Relaxed structures from a DFT study of the (-111) twin boundary in monoclinic ZrO2

They can include metastable forms and reference structures, such as a clean host or a free molecule. Learned potentials proposed many of the starting structures, and made any amorphous part.

The boundary's supercell (240 O and 120 Zr atoms), relaxed in r2SCAN:
360
Lattice="10.3094 -6.578 0 10.0353 6.578 0 3.0369 1.3184 31.6269" pbc="T T T"
Zr 10.295 -3.617 0.093
Zr 6.767 2.961 0.093
Zr 13.549 2.961 0.093
O 12.268 -4.517 0.239
O 8.74 2.061 0.239
O 15.521 2.061 0.239
Zr 1.756 0.01 0.341
Zr 8.538 0.01 0.341
Zr 15.319 0.01 0.341
O 8.776 -2.204 0.662
O 15.558 -2.204 0.662
O 12.03 4.374 0.662
O 10.073 -5.644 0.869
O 6.545 0.934 0.869
O 13.327 0.934 0.869
O 3.719 0.092 1.245
O 10.5 0.093 1.245
O 17.282 0.092 1.245
O 6.586 -2.517 1.921
O 13.368 -2.518 1.921
O 9.84 4.06 1.921
O 10.532 -3.327 2.311
O 7.004 3.251 2.311
O 13.786 3.251 2.311
O 1.52 -0.21 2.502
O 8.302 -0.21 2.502
O 15.083 -0.21 2.502
Zr 8.531 -2.424 2.828
Zr 15.313 -2.424 2.828
Zr 11.785 4.153 2.828
O 8.334 -4.473 2.889
O 4.806 2.105 2.889
O 11.588 2.105 2.889
Zr 10.305 -5.366 3.08
Zr 6.778 1.212 3.08
Zr 13.559 1.212 3.08
Zr 3.499 0.574 3.246
Zr 10.28 0.574 3.246
Zr 17.062 0.574 3.245
O 5.475 -0.351 3.412
O 12.257 -0.351 3.411
O 19.038 -0.351 3.412
Zr 5.302 -2.406 3.519
Zr 12.084 -2.407 3.519
Zr 8.556 4.171 3.519
O 12.265 -4.614 3.816
O 8.737 1.964 3.816
O 15.519 1.964 3.815
O 3.283 -1.483 4.052
O 10.065 -1.483 4.052
O 16.846 -1.483 4.052
O 7.266 -2.337 4.443
O 14.048 -2.337 4.443
O 10.52 4.241 4.443
O 10.045 -4.881 5.087
O 6.517 1.697 5.087
O 13.298 1.697 5.087
O 3.715 0.855 5.412
O 10.497 0.856 5.412
O 17.278 0.856 5.412
O 5.042 -2.635 5.657
O 11.824 -2.635 5.658
O 8.296 3.943 5.658
Zr 12.034 -4.82 6.001
O 1.495 -0.301 5.997
O 8.277 -0.301 5.997
O 15.059 -0.301 5.997
Zr 8.506 1.758 6.001
Zr 15.287 1.758 6.001
Zr 3.439 -1.177 6.113
Zr 10.22 -1.177 6.114
Zr 17.002 -1.177 6.113
Zr 6.971 -1.86 6.514
Zr 13.753 -1.86 6.514
Zr 10.225 4.718 6.514
Zr 8.822 -4.852 6.717
Zr 5.294 1.726 6.717
Zr 12.076 1.726 6.717
O 9.016 -2.664 6.818
O 15.798 -2.664 6.818
O 12.269 3.914 6.818
O 5.221 -0.501 6.988
O 12.003 -0.501 6.988
O 18.784 -0.501 6.988
O 13.666 -3.958 7.202
O 10.138 2.62 7.202
O 16.92 2.62 7.202
O 10.755 -4.613 7.563
O 7.227 1.965 7.563
O 14.009 1.966 7.563
O 7.126 -1.008 8.385
O 13.907 -1.009 8.385
O 10.379 5.57 8.385
O 3.124 0.025 8.611
O 9.905 0.024 8.61
O 16.687 0.025 8.611
O 5.237 1.39 8.914
O 12.019 1.39 8.915
O 18.8 1.39 8.915
O 12.085 -2.881 9.032
O 8.557 3.697 9.032
O 15.339 3.696 9.032
Zr 5.155 -0.79 9.219
Zr 11.937 -0.79 9.219
Zr 18.718 -0.789 9.219
Zr 13.576 -4.376 9.383
Zr 10.049 2.202 9.383
Zr 16.83 2.202 9.383
Zr 10.248 -3.79 9.585
Zr 6.72 2.788 9.585
Zr 13.502 2.788 9.585
O 8.234 -2.924 9.814
O 15.016 -2.924 9.814
O 11.488 3.654 9.814
Zr 8.46 -0.835 9.865
Zr 15.241 -0.835 9.865
Zr 11.713 5.743 9.865
O 11.708 -5.204 10.178
O 8.18 1.374 10.178
O 14.961 1.374 10.178
O 10.379 -1.745 10.411
O 17.16 -1.745 10.412
O 13.632 4.833 10.412
O 6.392 -0.678 10.818
O 13.174 -0.678 10.818
O 9.646 5.9 10.818
O 3.618 1.591 11.362
O 10.4 1.592 11.362
O 17.182 1.592 11.362
O 9.963 -4.104 11.747
O 6.435 2.474 11.747
O 13.217 2.474 11.748
O 8.64 -0.642 12.039
O 15.422 -0.642 12.04
O 11.894 5.936 12.039
Zr 11.943 -5.012 12.328
Zr 8.415 1.566 12.328
Zr 15.196 1.566 12.328
O 12.164 -2.947 12.362
O 8.636 3.631 12.362
O 15.417 3.631 12.363
Zr 10.166 -2.063 12.573
Zr 16.948 -2.063 12.573
Zr 13.42 4.515 12.573
Zr 6.66 -1.387 12.757
Zr 13.441 -1.387 12.757
Zr 9.914 5.191 12.757
O 4.674 -0.514 12.984
O 11.456 -0.514 12.984
O 18.238 -0.514 12.984
Zr 4.903 1.538 12.973
Zr 11.685 1.538 12.973
Zr 18.466 1.538 12.973
O 8.193 -2.833 13.305
O 14.974 -2.833 13.305
O 11.446 3.745 13.306
O 6.89 0.647 13.533
O 13.672 0.647 13.533
O 20.454 0.647 13.533
O 2.941 1.498 13.896
O 9.722 1.498 13.897
O 16.504 1.498 13.897
O 10.399 -2.58 14.565
O 6.871 3.998 14.565
O 13.652 3.998 14.565
O 6.437 -1.695 14.947
O 13.219 -1.695 14.947
O 9.691 4.883 14.947
O 5.136 1.747 15.153
O 11.918 1.747 15.153
O 18.699 1.747 15.153
Zr 8.428 -2.622 15.469
Zr 15.209 -2.622 15.47
O 8.637 -0.564 15.532
O 15.418 -0.564 15.532
Zr 11.682 3.956 15.47
O 11.89 6.014 15.532
Zr 6.655 0.337 15.734
Zr 13.437 0.337 15.734
Zr 20.218 0.337 15.734
Zr 3.163 0.981 15.893
Zr 9.945 0.981 15.893
Zr 16.727 0.981 15.893
O 11.491 -4.696 16.095
O 7.963 1.882 16.095
O 14.745 1.882 16.095
Zr 11.7 -2.637 16.157
Zr 8.172 3.941 16.157
Zr 14.954 3.941 16.157
O 4.682 -0.429 16.474
O 11.464 -0.429 16.474
O 18.245 -0.429 16.474
O 13.691 -3.565 16.68
O 10.163 3.013 16.68
O 16.944 3.013 16.68
O 9.729 -2.68 17.061
O 16.511 -2.68 17.061
O 12.983 3.898 17.061
O 6.878 -0.179 17.73
O 13.66 -0.179 17.73
O 20.441 -0.179 17.73
O 2.928 0.672 18.094
O 9.71 0.671 18.094
O 16.491 0.671 18.094
O 11.935 -2.427 18.321
O 8.407 4.151 18.321
O 15.189 4.151 18.321
O 5.144 1.832 18.643
O 11.926 1.832 18.643
O 18.707 1.832 18.643
Zr 4.915 -0.22 18.654
Zr 11.697 -0.22 18.654
Zr 18.479 -0.22 18.654
Zr 13.468 -3.872 18.87
Zr 9.94 2.706 18.87
Zr 16.722 2.706 18.87
Zr 9.962 -3.197 19.054
Zr 6.434 3.381 19.054
Zr 13.215 3.381 19.054
O 7.964 -2.313 19.264
O 14.746 -2.313 19.264
Zr 8.185 -0.248 19.299
Zr 14.967 -0.248 19.299
O 11.218 4.265 19.264
Zr 11.439 6.33 19.299
O 11.488 -4.618 19.587
O 7.96 1.96 19.587
O 14.741 1.96 19.587
O 10.165 -1.156 19.879
O 16.946 -1.156 19.879
O 13.419 5.422 19.879
O 6.2 -0.273 20.265
O 12.981 -0.273 20.265
O 19.763 -0.273 20.265
O 13.736 -4.581 20.809
O 10.208 1.997 20.809
O 16.989 1.997 20.809
O 9.749 -3.515 21.215
O 6.221 3.063 21.215
O 13.003 3.063 21.215
O 8.42 -0.056 21.449
O 15.202 -0.056 21.449
O 11.674 6.522 21.449
Zr 11.668 -4.425 21.762
O 11.894 -2.335 21.813
Zr 8.14 2.153 21.762
Zr 14.922 2.153 21.762
O 8.366 4.243 21.813
O 15.147 4.243 21.813
Zr 9.88 -1.469 22.042
Zr 16.661 -1.469 22.042
Zr 13.133 5.109 22.042
Zr 6.551 -0.883 22.244
Zr 13.333 -0.884 22.244
Zr 9.805 5.694 22.244
Zr 4.663 2.108 22.408
Zr 11.445 2.108 22.408
Zr 18.226 2.108 22.408
O 8.043 -2.378 22.595
O 14.824 -2.378 22.595
O 11.297 4.2 22.595
O 4.581 -0.072 22.712
O 11.363 -0.072 22.712
O 18.145 -0.072 22.712
O 6.695 1.294 23.016
O 13.476 1.294 23.017
O 20.258 1.294 23.016
O 13.002 -4.251 23.242
O 9.474 2.327 23.242
O 16.256 2.327 23.242
O 9.373 -0.647 24.064
O 16.154 -0.647 24.064
O 12.627 5.931 24.064
O 6.462 -1.301 24.425
O 13.244 -1.301 24.425
O 9.716 5.277 24.425
O 4.597 1.82 24.639
O 11.378 1.819 24.639
O 18.16 1.82 24.639
O 11.112 -2.596 24.809
O 7.584 3.982 24.809
O 14.366 3.982 24.809
Zr 11.306 -0.408 24.91
Zr 18.087 -0.408 24.91
Zr 14.559 6.17 24.91
Zr 13.157 -3.4 25.113
Zr 9.629 3.178 25.113
Zr 16.41 3.178 25.113
Zr 6.38 2.495 25.514
Zr 13.161 2.495 25.513
Zr 19.943 2.495 25.513
Zr 8.094 -0.44 25.626
Zr 14.876 -0.44 25.626
O 8.323 1.62 25.63
O 15.104 1.62 25.63
O 21.886 1.62 25.629
Zr 11.348 6.138 25.626
O 8.304 -2.625 25.969
O 15.086 -2.625 25.969
O 11.558 3.953 25.969
O 6.103 0.463 26.215
O 12.885 0.463 26.215
O 19.666 0.463 26.215
O 10.083 -0.379 26.54
O 16.865 -0.379 26.54
O 13.337 6.199 26.54
O 12.862 -2.923 27.184
O 9.334 3.655 27.184
O 16.116 3.655 27.184
O 6.535 2.802 27.575
O 13.317 2.802 27.575
O 20.098 2.802 27.575
O 7.863 -0.646 27.812
O 14.644 -0.645 27.811
O 11.116 5.932 27.811
Zr 14.825 -2.853 28.108
Zr 11.298 3.725 28.107
Zr 18.079 3.725 28.108
O 4.343 1.669 28.215
O 11.125 1.669 28.215
O 17.906 1.669 28.215
Zr 6.32 0.744 28.381
Zr 13.101 0.744 28.381
Zr 19.883 0.744 28.381
Zr 9.822 0.106 28.547
Zr 16.604 0.106 28.547
Zr 13.076 6.684 28.547
O 11.794 -0.787 28.737
O 18.575 -0.787 28.738
O 15.048 5.791 28.738
Zr 11.597 -2.835 28.799
Zr 8.069 3.743 28.799
Zr 14.851 3.743 28.799
O 8.298 1.528 29.125
O 15.08 1.528 29.125
O 21.861 1.528 29.125
O 9.596 -1.932 29.316
O 16.378 -1.933 29.316
O 12.85 4.645 29.316
O 13.542 -2.742 29.705
O 10.014 3.836 29.706
O 16.796 3.836 29.706
O 6.1 1.226 30.382
O 12.881 1.226 30.382
O 19.663 1.226 30.382
O 10.055 0.385 30.758
O 16.836 0.385 30.758
O 13.309 6.963 30.758
O 11.351 -3.055 30.965
O 7.824 3.523 30.965
O 14.605 3.523 30.965
Zr 8.062 1.308 31.286
Zr 14.844 1.308 31.286
Zr 21.625 1.308 31.286
O 7.86 -0.743 31.388
O 14.642 -0.743 31.388
O 11.114 5.835 31.388
Zr 9.833 -1.642 31.534
Zr 16.614 -1.642 31.534
Zr 13.087 4.936 31.534
